Relaxed structures: P63mc CdS(10-10) on I4/mmm Ba2SnO4(001)

3 cells of CdS(10-10) on 5 of Ba2SnO4(001), with [1-210] along [010]; the film is strained by +2.1% and −0.1% in the plane and −0.8% along its normal. The learned potential PET-MAD placed the film on the substrate, for up to three pairs of terminations. DFT then relaxed up to 6 Å on each side of the interface, with the rest of the substrate held and the rest of the film rigid, and the same atoms of each slab alone.

The interface (30 Ba, 36 Cd, 60 O, 36 S and 15 Sn atoms), relaxed in r2SCAN+rVV10:
177
Lattice="4.1438 0 0 0 20.719 0 0 0 51.84" pbc="T T F"
O 4.139 0.004 6.524
O 4.139 4.147 6.524
O 4.139 8.291 6.524
O 4.139 12.435 6.524
O 4.139 16.579 6.524
Ba 2.072 2.072 6.622
Ba 2.072 6.216 6.622
Ba 2.072 10.36 6.622
Ba 2.072 14.504 6.622
Ba 2.072 18.647 6.622
O 2.069 0.001 8.566
Sn 4.14 0.001 8.563
O 4.142 2.074 8.566
O 2.069 4.144 8.566
Sn 4.14 4.145 8.563
O 4.142 6.217 8.566
O 2.069 8.288 8.566
Sn 4.14 8.289 8.563
O 4.142 10.361 8.566
O 2.069 12.432 8.566
Sn 4.14 12.432 8.563
O 4.142 14.505 8.566
O 2.069 16.576 8.566
Sn 4.14 16.576 8.563
O 4.142 18.649 8.566
Ba 2.067 2.071 10.508
Ba 2.067 6.215 10.508
Ba 2.067 10.359 10.508
Ba 2.067 14.503 10.508
Ba 2.067 18.647 10.508
O 4.143 0.005 10.632
O 4.143 4.149 10.632
O 4.143 8.293 10.632
O 4.143 12.436 10.632
O 4.143 16.58 10.632
O 2.072 2.072 13.129
O 2.072 6.216 13.129
O 2.072 10.36 13.129
O 2.072 14.503 13.129
O 2.072 18.647 13.129
Ba 0 0 13.253
Ba 0 4.144 13.253
Ba 0 8.288 13.253
Ba 0 12.431 13.253
Ba 0 16.575 13.253
O 2.072 0 15.2
O 0 2.072 15.2
Sn 2.072 2.072 15.2
O 2.072 4.144 15.2
O 0 6.216 15.2
Sn 2.072 6.216 15.2
O 2.072 8.288 15.2
O 0 10.36 15.2
Sn 2.072 10.36 15.2
O 2.072 12.431 15.2
O 0 14.503 15.2
Sn 2.072 14.503 15.2
O 2.072 16.575 15.2
O 0 18.647 15.2
Sn 2.072 18.647 15.2
Ba 0 0 17.146
Ba 0 4.144 17.146
Ba 0 8.288 17.146
Ba 0 12.431 17.146
Ba 0 16.575 17.146
O 2.072 2.072 17.27
O 2.072 6.216 17.27
O 2.072 10.36 17.27
O 2.072 14.503 17.27
O 2.072 18.647 17.27
O 0.002 4.072 19.699
O 0.003 16.536 19.676
O 0.002 0.057 19.777
Ba 2.073 2.031 19.88
Ba 2.073 6.255 19.875
O 0.002 8.435 19.852
O 0.002 12.326 19.897
Ba 2.074 14.442 19.913
Ba 2.074 18.697 19.863
Ba 2.073 10.366 19.991
O 0.002 6.221 21.639
Sn 0.002 4.125 21.732
O 2.074 4.118 21.719
Sn 0.002 16.599 21.697
O 2.075 16.576 21.695
O 0.002 18.687 21.702
O 0.002 14.492 21.816
Sn 0.002 -0.001 21.866
O 2.074 0.002 21.923
O 0.002 2.041 21.903
Sn 0.002 8.264 21.93
O 2.074 8.306 21.964
Sn 0.002 12.445 21.982
O 2.074 12.411 22.018
O 0.002 10.347 22.18
O 0.003 4.226 23.728
Ba 2.074 6.027 23.71
O 0.004 16.69 23.672
Ba 2.07 2.188 23.828
Ba 2.074 14.789 23.831
Ba 2.073 18.571 23.782
O 0.002 7.9 23.993
Ba 2.072 10.379 23.997
O 0.003 20.566 23.974
O 0.002 12.602 24.078
Cd 0.001 7.406 26.208
Cd 0 13.17 26.205
Cd 4.143 20.651 26.206
S 4.14 2.44 26.429
S 4.142 9.847 26.526
S 4.138 15.768 26.48
S 2.072 6.083 27.124
S 2.071 19.498 27.219
Cd 2.066 16.822 27.396
Cd 2.068 3.423 27.486
S 2.072 12.775 27.526
Cd 2.07 10.3 27.874
Cd 2.069 6.634 29.669
Cd 2.069 20.518 29.661
S 2.068 2.412 29.814
Cd 2.069 13.784 29.849
S 2.068 16.29 29.872
S 2.069 9.163 30.04
Cd 4.14 3.324 30.963
S 4.141 5.9 30.959
Cd 4.14 10.231 30.963
S 4.141 12.806 30.959
Cd 4.14 17.137 30.963
S 4.141 19.712 30.959
S 4.141 2.445 33.347
Cd 4.141 6.777 33.342
S 4.141 9.351 33.347
Cd 4.141 13.683 33.342
S 4.141 16.257 33.347
Cd 4.141 20.589 33.342
Cd 2.068 3.324 34.528
S 2.069 5.9 34.525
Cd 2.068 10.231 34.528
S 2.069 12.806 34.525
Cd 2.068 17.137 34.528
S 2.069 19.712 34.525
S 2.069 2.445 36.912
Cd 2.069 6.777 36.907
S 2.069 9.351 36.912
Cd 2.069 13.683 36.907
S 2.069 16.257 36.912
Cd 2.069 20.589 36.907
Cd 4.14 3.324 38.093
S 4.141 5.9 38.09
Cd 4.14 10.231 38.093
S 4.141 12.806 38.09
Cd 4.14 17.137 38.093
S 4.141 19.712 38.09
S 4.141 2.445 40.477
Cd 4.141 6.777 40.473
S 4.141 9.351 40.477
Cd 4.141 13.683 40.473
S 4.141 16.257 40.477
Cd 4.141 20.589 40.473
Cd 2.069 3.383 41.583
Cd 2.069 10.289 41.583
Cd 2.069 17.195 41.583
S 2.069 5.935 41.674
S 2.069 12.841 41.674
S 2.069 19.748 41.674
S 2.07 2.53 44.006
S 2.07 9.436 44.006
S 2.07 16.342 44.006
Cd 2.072 6.823 44.118
Cd 2.072 13.729 44.118
Cd 2.072 20.636 44.118
Cd 4.141 3.809 44.601
Cd 4.141 10.715 44.601
Cd 4.141 17.621 44.601
S 0 6.106 45.329
S 0 13.013 45.329
S 0 19.919 45.329

The strained slab of P63mc CdS(10-10) alone (36 Cd and 36 S atoms), relaxed in r2SCAN+rVV10:
72
Lattice="4.1438 0 0 0 20.719 0 0 0 33.6" pbc="T T F"
S 4.143 2.639 7.191
S 4.143 9.546 7.191
S 4.143 16.453 7.192
Cd 4.14 0.341 7.917
Cd 4.14 7.247 7.917
Cd 4.14 14.154 7.917
Cd 2.071 3.36 8.398
Cd 2.071 10.266 8.398
Cd 2.071 17.173 8.398
S 2.068 5.972 8.511
S 2.068 12.88 8.512
S 2.069 19.787 8.512
S 2.068 2.476 10.847
S 2.068 9.382 10.847
S 2.068 16.288 10.846
Cd 2.068 6.83 10.933
Cd 2.068 13.735 10.933
Cd 2.068 20.642 10.933
Cd 4.139 3.316 12.044
S 4.14 5.891 12.04
Cd 4.139 10.222 12.044
S 4.14 12.797 12.04
Cd 4.139 17.128 12.044
S 4.14 19.704 12.04
S 4.14 2.436 14.428
Cd 4.14 6.768 14.423
S 4.14 9.342 14.428
Cd 4.14 13.674 14.423
S 4.14 16.249 14.428
Cd 4.14 20.581 14.423
Cd 2.068 3.316 15.609
S 2.068 5.891 15.605
Cd 2.068 10.222 15.609
S 2.068 12.797 15.605
Cd 2.068 17.128 15.609
S 2.068 19.704 15.605
S 2.068 2.436 17.993
Cd 2.068 6.768 17.988
S 2.068 9.342 17.993
Cd 2.068 13.674 17.988
S 2.068 16.249 17.993
Cd 2.068 20.581 17.988
Cd 4.139 3.316 19.174
S 4.14 5.891 19.171
Cd 4.139 10.222 19.174
S 4.14 12.797 19.171
Cd 4.139 17.128 19.174
S 4.14 19.704 19.171
S 4.14 2.436 21.558
Cd 4.14 6.768 21.553
S 4.14 9.342 21.558
Cd 4.14 13.674 21.553
S 4.14 16.249 21.558
Cd 4.14 20.581 21.553
Cd 2.068 3.374 22.664
Cd 2.068 10.281 22.664
Cd 2.068 17.187 22.664
S 2.068 5.926 22.755
S 2.068 12.833 22.755
S 2.068 19.739 22.755
S 2.069 2.521 25.087
S 2.069 9.427 25.087
S 2.069 16.334 25.087
Cd 2.072 6.814 25.199
Cd 2.072 13.721 25.199
Cd 2.072 20.627 25.199
Cd 4.14 3.8 25.682
Cd 4.14 10.706 25.682
Cd 4.14 17.613 25.682
S 4.143 6.098 26.41
S 4.143 13.004 26.41
S 4.143 19.91 26.41
